Relaxed structures: P-3c1 Mg4Nb2O9(0001) on F-43m BeSe(110)

4 cells of Mg4Nb2O9(0001) on 5 of BeSe(110), with [11-20] along [001]; the film is strained by +2.4% and +0.3% in the plane and −0.7% along its normal. The learned potential PET-MAD placed the film on the substrate, for up to three pairs of terminations. DFT then relaxed up to 6 Å on each side of the interface, with the rest of the substrate held and the rest of the film rigid, and the same atoms of each slab alone.

The interface (50 Be, 48 Mg, 24 Nb, 108 O and 50 Se atoms), relaxed in r2SCAN+rVV10:
280
Lattice="0 5.1555 0 -18.2275 0 0 0 0 51.84" pbc="T T F"
Se -18.225 1.208 6.771
Se -14.58 1.208 6.771
Se -10.934 1.208 6.771
Se -7.289 1.208 6.771
Se -3.643 1.208 6.771
Be -16.403 2.209 7.319
Be -12.757 2.209 7.319
Be -9.112 2.209 7.319
Be -5.466 2.209 7.319
Be -1.821 2.209 7.319
Be -18.225 0.011 8.649
Be -14.579 0.011 8.649
Be -10.934 0.011 8.649
Be -7.288 0.011 8.649
Be -3.643 0.011 8.649
Se -16.403 3.871 8.711
Se -12.758 3.871 8.711
Se -9.112 3.871 8.711
Se -5.467 3.871 8.711
Se -1.821 3.871 8.711
Se -14.581 1.28 10.518
Se -10.936 1.28 10.518
Se -7.29 1.28 10.518
Se -3.645 1.28 10.518
Se 0.001 1.28 10.518
Be -16.403 2.573 10.54
Be -12.758 2.573 10.54
Be -9.112 2.573 10.54
Be -5.467 2.573 10.54
Be -1.821 2.573 10.54
Be -14.582 0 12.339
Be -10.936 0 12.339
Be -7.291 0 12.339
Be -3.646 0 12.339
Be 0 0 12.339
Se -16.405 3.867 12.339
Se -12.759 3.867 12.339
Se -9.114 3.867 12.339
Se -5.468 3.867 12.339
Se -1.823 3.867 12.339
Se -14.582 1.289 14.162
Se -10.936 1.289 14.162
Se -7.291 1.289 14.162
Se -3.646 1.289 14.162
Se 0 1.289 14.162
Be -16.405 2.578 14.162
Be -12.759 2.578 14.162
Be -9.114 2.578 14.162
Be -5.468 2.578 14.162
Be -1.823 2.578 14.162
Be -14.582 0 15.985
Be -10.936 0 15.985
Be -7.291 0 15.985
Be -3.646 0 15.985
Be 0 0 15.985
Se -16.405 3.867 15.985
Se -12.759 3.867 15.985
Se -9.114 3.867 15.985
Se -5.468 3.867 15.985
Se -1.823 3.867 15.985
Se -14.582 1.289 17.808
Se -10.936 1.289 17.808
Se -7.291 1.289 17.808
Se -3.646 1.289 17.808
Se 0 1.289 17.808
Be -16.405 2.578 17.808
Be -12.759 2.578 17.808
Be -9.114 2.578 17.808
Be -5.468 2.578 17.808
Be -1.823 2.578 17.808
Be -10.935 0.002 19.615
Se -1.823 3.847 19.642
Se -16.408 3.853 19.634
Se -12.753 3.857 19.624
Se -9.118 3.857 19.625
Se -5.465 3.853 19.633
Be -14.576 5.141 19.604
Be -7.297 5.142 19.602
Be -3.639 5.146 19.623
Be -0.007 5.147 19.623
Se -14.565 1.301 21.423
Se -7.308 1.3 21.421
Se -10.932 1.288 21.45
Se -3.642 1.274 21.474
Se -0.005 1.274 21.476
Be -16.402 2.549 21.469
Be -5.471 2.549 21.47
Be -12.742 2.596 21.492
Be -9.127 2.603 21.5
Be -1.825 2.593 21.526
Be -14.517 4.845 22.845
Be -7.361 4.828 22.821
Be -10.925 4.823 22.898
Be -3.609 4.837 22.961
Be -0.042 4.829 22.956
Se -16.367 3.816 23.301
Se -5.506 3.817 23.298
Se -1.825 3.748 23.412
Se -12.749 3.778 23.358
Se -9.117 3.765 23.382
Mg -6.357 2.975 25.744
Mg -15.537 2.978 25.751
O -4.805 2.038 26.338
O -13.95 2.081 26.323
O -7.961 2.112 26.323
O -0.186 4.627 26.346
O -3.449 4.689 26.34
O -15.446 4.801 26.332
O -6.36 4.792 26.337
O -17.106 2.087 26.355
O -1.814 2.213 26.404
O -10.939 2.25 26.37
O -12.558 4.734 26.39
O -9.328 4.661 26.388
Mg -10.919 0.421 27.025
Mg -1.795 0.365 26.985
Nb -12.49 3.007 27.038
Nb -16.98 0.383 27.097
Nb -7.877 0.414 27.093
Nb -3.363 2.98 27.054
Mg -14.002 0.422 27.649
Mg -4.892 0.401 27.644
Mg -9.414 3.009 27.645
Mg -0.293 2.979 27.654
O -2.02 3.884 28.546
O -9.326 1.149 28.562
O -0.207 1.122 28.566
O -15.72 1.157 28.642
O -6.609 1.163 28.638
O -12.362 1.47 28.573
O -3.26 1.46 28.593
O -13.773 3.715 28.641
O -4.656 3.713 28.638
O -11.14 3.883 28.563
O -17.018 4.06 28.645
O -7.909 4.074 28.651
Mg -6.394 2.995 29.446
Mg -15.499 2.992 29.45
Mg -10.917 0.432 29.646
Mg -1.804 0.428 29.638
Nb -17.011 0.404 30.111
Nb -7.897 0.401 30.109
Nb -12.485 3.006 30.081
Nb -3.376 3 30.088
O -11.018 2.03 30.921
O -1.904 2.03 30.921
O -16.883 2.135 30.931
O -7.769 2.135 30.931
O -14.043 2.263 30.927
O -4.929 2.263 30.927
O -15.575 4.608 30.921
O -6.461 4.608 30.921
O -12.326 4.713 30.931
O -3.213 4.713 30.931
O -9.486 4.841 30.927
O -0.372 4.841 30.927
Mg -13.98 0.419 31.856
Mg -4.867 0.419 31.856
Mg -9.424 2.997 31.856
Mg -0.31 2.997 31.856
Mg -10.945 0.43 32.331
Mg -1.832 0.43 32.331
Mg -15.502 3.008 32.331
Mg -6.388 3.008 32.331
O -15.438 1.164 33.26
O -6.324 1.164 33.26
O -12.601 1.29 33.254
O -3.487 1.29 33.254
O -9.351 1.395 33.269
O -0.238 1.395 33.269
O -10.881 3.742 33.26
O -1.767 3.742 33.26
O -17.158 3.868 33.254
O -8.044 3.868 33.254
O -13.908 3.972 33.269
O -4.795 3.972 33.269
Nb -17.012 0.431 34.045
Nb -7.898 0.431 34.045
Nb -12.455 3.009 34.045
Nb -3.341 3.009 34.045
Mg -13.992 0.417 34.754
Mg -4.879 0.417 34.754
Mg -9.435 2.995 34.754
Mg -0.322 2.995 34.754
O -17.014 1.921 35.553
O -7.9 1.921 35.553
O -13.768 2.256 35.556
O -11.161 2.264 35.551
O -4.655 2.256 35.556
O -2.047 2.264 35.551
O -12.457 4.499 35.553
O -3.343 4.499 35.553
O -15.718 4.842 35.551
O -9.211 4.834 35.556
O -6.604 4.842 35.551
O -0.098 4.834 35.556
Mg -10.93 0.42 36.352
Mg -1.816 0.42 36.352
Mg -15.486 2.997 36.352
Mg -6.373 2.997 36.352
Nb -17.026 0.43 37.061
Nb -7.912 0.43 37.061
Nb -12.469 3.008 37.061
Nb -3.355 3.008 37.061
O -9.487 1.167 37.84
O -0.373 1.167 37.84
O -15.579 1.395 37.846
O -6.465 1.395 37.846
O -14.044 3.745 37.84
O -4.93 3.745 37.84
O -11.022 3.972 37.846
O -1.908 3.972 37.846
O -12.325 1.289 37.852
O -3.212 1.289 37.852
O -16.882 3.867 37.852
O -7.769 3.867 37.852
Mg -13.981 0.427 38.776
Mg -4.867 0.427 38.776
Mg -9.424 3.005 38.776
Mg -0.311 3.005 38.776
Mg -10.946 0.417 39.251
Mg -1.833 0.417 39.251
Mg -15.503 2.994 39.251
Mg -6.389 2.994 39.251
O -13.906 2.031 40.184
O -4.792 2.031 40.184
O -17.161 2.138 40.178
O -8.047 2.138 40.178
O -10.882 2.257 40.185
O -1.768 2.257 40.185
O -9.349 4.609 40.184
O -0.235 4.609 40.184
O -12.604 4.716 40.178
O -3.491 4.716 40.178
O -15.438 4.835 40.185
O -6.325 4.835 40.185
Nb -17.013 0.417 40.978
Nb -7.899 0.417 40.978
Nb -12.456 2.994 40.978
Nb -3.342 2.994 40.978
Mg -14.001 0.425 41.628
Mg -4.887 0.425 41.628
Mg -9.444 3.003 41.628
Mg -0.33 3.003 41.628
O -15.705 1.162 42.482
O -9.228 1.181 42.491
O -6.591 1.162 42.482
O -0.115 1.181 42.491
O -12.484 1.489 42.484
O -3.37 1.489 42.484
O -11.148 3.739 42.482
O -2.035 3.739 42.482
O -13.785 3.758 42.491
O -4.671 3.758 42.491
O -17.041 4.067 42.484
O -7.927 4.067 42.484
Mg -10.947 0.419 43.406
Mg -1.833 0.419 43.406
Mg -15.504 2.997 43.406
Mg -6.39 2.997 43.406
Nb -17.038 0.411 43.984
Nb -7.925 0.411 43.984
Nb -12.482 2.989 43.984
Nb -3.368 2.989 43.984
O -11.06 2.048 44.767
O -1.946 2.048 44.767
O -16.905 2.103 44.777
O -7.791 2.103 44.777
O -14.018 2.261 44.778
O -4.904 2.261 44.778
O -15.617 4.625 44.767
O -6.503 4.625 44.767
O -12.348 4.681 44.777
O -3.234 4.681 44.777
O -9.461 4.839 44.778
O -0.347 4.839 44.778
Mg -14.003 0.395 45.061
Mg -4.889 0.395 45.061
Mg -9.446 2.973 45.061
Mg -0.332 2.973 45.061

The strained slab of P-3c1 Mg4Nb2O9(0001) alone (48 Mg, 24 Nb and 108 O atoms), relaxed in r2SCAN+rVV10:
180
Lattice="0 5.1555 0 -18.2275 0 0 0 0 33.6" pbc="T T F"
Mg -15.509 2.933 7.282
Mg -6.364 2.926 7.278
Mg -1.814 0.353 7.377
O -13.91 2.01 7.609
O -4.758 2.004 7.62
O -17.144 2.051 7.606
O -7.995 2.058 7.62
O -1.808 2.22 7.618
O -3.465 4.631 7.609
O -0.196 4.581 7.622
O -15.483 4.786 7.613
O -6.338 4.782 7.593
O -10.916 2.197 7.668
O -9.305 4.584 7.659
O -12.573 4.66 7.652
Mg -10.915 0.345 8.208
Nb -12.462 2.95 8.334
Nb -17.008 0.368 8.41
Nb -7.879 0.353 8.371
Nb -3.344 2.945 8.408
Mg -13.994 0.371 8.94
Mg -9.41 2.95 8.948
Mg -4.872 0.372 8.956
Mg -0.316 2.953 8.962
O -11.136 3.834 9.841
O -15.695 1.131 9.902
O -9.31 1.09 9.851
O -6.609 1.138 9.907
O -0.115 1.123 9.905
O -12.367 1.426 9.868
O -3.338 1.439 9.906
O -13.778 3.67 9.917
O -4.67 3.702 9.908
O -2.03 3.722 9.898
O -17.013 4.018 9.912
O -7.881 4.023 9.918
Mg -1.815 0.385 10.765
Mg -15.498 2.956 10.755
Mg -6.369 2.958 10.757
Mg -10.918 0.391 10.906
Nb -17.026 0.373 11.405
Nb -7.897 0.367 11.388
Nb -12.486 2.963 11.367
Nb -3.354 2.955 11.404
O -11.017 1.991 12.2
O -1.903 1.991 12.2
O -16.882 2.096 12.21
O -7.769 2.096 12.21
O -14.042 2.224 12.206
O -4.928 2.224 12.206
O -15.574 4.568 12.2
O -6.46 4.568 12.2
O -12.325 4.674 12.21
O -3.212 4.674 12.21
O -9.485 4.801 12.206
O -0.371 4.801 12.206
Mg -13.979 0.38 13.135
Mg -4.866 0.38 13.135
Mg -9.423 2.958 13.135
Mg -0.309 2.958 13.135
Mg -10.944 0.391 13.61
Mg -1.831 0.391 13.61
Mg -15.501 2.969 13.61
Mg -6.388 2.969 13.61
O -15.437 1.125 14.539
O -6.323 1.125 14.539
O -12.6 1.251 14.533
O -3.486 1.251 14.533
O -9.351 1.355 14.548
O -0.237 1.355 14.548
O -10.88 3.702 14.539
O -1.766 3.702 14.539
O -17.157 3.828 14.533
O -8.043 3.828 14.533
O -13.907 3.933 14.548
O -4.794 3.933 14.548
Nb -17.011 0.391 15.324
Nb -7.897 0.391 15.324
Nb -12.454 2.969 15.324
Nb -3.34 2.969 15.324
Mg -13.991 0.378 16.033
Mg -4.878 0.378 16.033
Mg -9.435 2.956 16.033
Mg -0.321 2.956 16.033
O -17.013 1.882 16.831
O -7.899 1.882 16.831
O -13.768 2.216 16.835
O -11.16 2.224 16.83
O -4.654 2.216 16.835
O -2.046 2.224 16.83
O -12.456 4.46 16.831
O -3.342 4.46 16.831
O -15.717 4.802 16.83
O -9.211 4.794 16.835
O -6.603 4.802 16.83
O -0.097 4.794 16.835
Mg -10.929 0.38 17.63
Mg -1.815 0.38 17.63
Mg -15.486 2.958 17.63
Mg -6.372 2.958 17.63
Nb -17.025 0.391 18.34
Nb -7.911 0.391 18.34
Nb -12.468 2.968 18.34
Nb -3.354 2.968 18.34
O -9.486 1.127 19.119
O -0.372 1.127 19.119
O -12.325 1.249 19.131
O -3.211 1.249 19.131
O -15.578 1.355 19.125
O -6.464 1.355 19.125
O -14.043 3.705 19.119
O -4.929 3.705 19.119
O -16.881 3.827 19.131
O -7.768 3.827 19.131
O -11.021 3.933 19.125
O -1.907 3.933 19.125
Mg -13.98 0.388 20.055
Mg -4.867 0.388 20.055
Mg -9.423 2.965 20.055
Mg -0.31 2.965 20.055
Mg -10.945 0.377 20.53
Mg -1.832 0.377 20.53
Mg -15.502 2.955 20.53
Mg -6.388 2.955 20.53
O -13.905 1.991 21.462
O -4.791 1.991 21.462
O -17.16 2.099 21.457
O -8.047 2.099 21.457
O -10.881 2.217 21.464
O -1.767 2.217 21.464
O -9.348 4.569 21.462
O -0.234 4.569 21.462
O -12.603 4.676 21.457
O -3.49 4.676 21.457
O -15.438 4.795 21.464
O -6.324 4.795 21.464
Nb -17.012 0.377 22.258
Nb -7.899 0.377 22.258
Nb -12.455 2.955 22.258
Nb -3.342 2.955 22.258
Mg -14 0.386 22.907
Mg -4.886 0.386 22.907
Mg -9.443 2.964 22.907
Mg -0.329 2.964 22.907
O -15.704 1.122 23.761
O -9.227 1.141 23.77
O -6.591 1.122 23.761
O -0.114 1.141 23.77
O -12.483 1.45 23.763
O -3.37 1.45 23.763
O -13.784 3.719 23.77
O -11.147 3.7 23.761
O -4.671 3.719 23.77
O -2.034 3.7 23.761
O -17.04 4.027 23.763
O -7.926 4.027 23.763
Mg -10.946 0.38 24.685
Mg -1.832 0.38 24.685
Mg -15.503 2.958 24.685
Mg -6.389 2.958 24.685
Nb -17.038 0.372 25.263
Nb -7.924 0.372 25.263
Nb -12.481 2.95 25.263
Nb -3.367 2.95 25.263
O -11.059 2.008 26.047
O -1.945 2.008 26.047
O -15.616 4.586 26.047
O -6.502 4.586 26.047
O -16.904 2.064 26.056
O -7.79 2.064 26.056
O -14.017 2.222 26.057
O -4.903 2.222 26.057
O -12.347 4.642 26.056
O -3.233 4.642 26.056
O -9.46 4.8 26.057
O -0.346 4.8 26.057
Mg -14.002 0.356 26.34
Mg -4.888 0.356 26.34
Mg -9.445 2.934 26.34
Mg -0.331 2.934 26.34
